Relaxed structures: I4/mmm In(110) on I-42d CaGeN2(110)

5 cells of In(110) on 2 of CaGeN2(110), with [3-3-1] along [001]; the film is strained by +3.1% and −4.5% in the plane and +1.7% along its normal. The learned potential PET-MAD placed the film on the substrate, for up to three pairs of terminations. DFT then relaxed up to 6 Å on each side of the interface, with the rest of the substrate held and the rest of the film rigid, and the same atoms of each slab alone.

The interface (Ca20Ge20In25N40), relaxed in r2SCAN+rVV10:
105
Lattice="4.7829 5.2024 0 -5.6585 5.2024 0 0 0 43.2" pbc="T T F"
N -1.211 5.138 6.713
N 4.01 5.138 6.713
Ca -0.342 2.442 6.839
Ca -0.779 7.644 6.839
Ge -2.823 5.354 7.348
Ge 2.398 5.353 7.348
N -3.797 6.898 7.443
N 1.424 6.898 7.443
N -3.385 4.334 8.744
N 1.835 4.334 8.744
Ca -5.529 5.261 8.94
Ca -0.309 5.261 8.94
Ge 2.38 2.594 9.001
Ge 1.943 7.796 9.001
N -1.043 2.167 9.237
N -1.481 7.369 9.237
N 1.563 2.141 10.601
N 1.125 7.343 10.601
Ge -0.22 2.609 10.872
Ca -2.995 5.225 10.925
Ca 2.226 5.225 10.925
Ge -0.658 7.811 10.872
N -0.801 4.347 11.184
N -1.239 9.55 11.184
N -0.593 1.745 12.495
N -1.031 6.947 12.495
Ge 0 0 12.799
Ca -2.829 2.601 12.799
Ca 2.391 2.601 12.799
Ge -0.438 5.202 12.799
N -3.87 4.758 13.103
N 1.351 4.758 13.103
N -1.26 4.758 14.416
N 3.961 4.758 14.416
Ca -0.219 2.601 14.721
Ge -3.048 5.202 14.721
Ge 2.173 5.202 14.721
Ca -0.657 7.803 14.721
N -3.641 6.947 15.025
N 1.58 6.947 15.025
N -3.422 4.346 16.338
N 1.799 4.346 16.338
Ca 0 0 16.642
Ge -2.829 2.601 16.642
Ge 2.391 2.601 16.642
Ca -0.438 5.202 16.642
N -1.041 2.157 16.947
N -1.479 7.359 16.947
N 1.57 2.157 18.26
N 1.132 7.359 18.26
Ge -0.219 2.601 18.564
Ca -3.048 5.202 18.564
Ca 2.173 5.202 18.564
Ge -0.657 7.803 18.564
N -0.812 4.346 18.868
N -1.249 9.549 18.868
N -0.559 1.752 20.179
N -1.064 6.928 20.164
Ca 2.404 2.648 20.447
Ge 0.001 0.007 20.486
Ca -2.764 2.618 20.463
Ge -0.448 5.195 20.491
N 1.355 4.808 20.747
N -3.896 4.688 20.81
N -1.254 4.688 22.103
N 3.955 4.847 22.127
Ca -0.576 7.891 22.348
Ge -3.036 5.205 22.384
Ge 2.13 5.21 22.372
Ca -0.236 2.454 22.468
N -3.535 6.972 22.589
N 1.662 6.99 22.668
N 1.752 4.307 23.984
N -3.447 4.391 24.044
Ge -3.202 7.782 24.22
Ge 1.913 7.785 24.338
Ca -0.481 4.935 24.397
Ca 4.217 5.005 24.499
N -1.379 7.721 24.503
N -1.061 2.4 24.734
In -3.397 5.615 25.975
In -0.058 7.624 26.216
In -0.919 2.36 26.894
In 1.917 3.492 27.418
In -1.006 5.281 27.789
In -0.979 10.035 27.806
In 1.68 6.001 29.16
In -2.999 3.823 29.403
In 1.013 1.611 29.743
In -1.444 7.679 29.668
In -1.235 2.539 31.996
In 1.81 3.58 31.996
In -2.542 5.661 31.996
In 0.503 6.701 31.996
In -0.804 9.823 31.996
In 0.941 1.492 34.338
In -3.41 3.573 34.338
In -0.365 4.614 34.338
In 2.679 5.654 34.338
In -1.672 7.735 34.338
In -1.236 2.538 36.711
In 1.809 3.578 36.711
In -2.542 5.659 36.711
In 0.502 6.7 36.711
In -0.804 9.821 36.711

The strained slab of I4/mmm In(110) alone (In25), relaxed in r2SCAN+rVV10:
25
Lattice="4.7829 5.2024 0 -5.6585 5.2024 0 0 0 23.04" pbc="T T F"
In -1.365 2.628 6.529
In 1.679 3.668 6.529
In -2.672 5.749 6.529
In 0.373 6.79 6.529
In -0.934 9.911 6.529
In 0.812 1.587 8.997
In -3.54 3.668 8.997
In -0.495 4.708 8.997
In 2.55 5.749 8.997
In -1.802 7.83 8.997
In -1.365 2.629 11.521
In 1.679 3.669 11.521
In -2.672 5.75 11.521
In 0.372 6.791 11.521
In -0.934 9.912 11.521
In 0.811 1.582 13.863
In -3.541 3.663 13.863
In -0.496 4.703 13.863
In 2.549 5.744 13.863
In -1.803 7.824 13.863
In -1.366 2.627 16.236
In 1.679 3.668 16.236
In -2.673 5.749 16.236
In 0.372 6.789 16.236
In -0.935 9.911 16.236
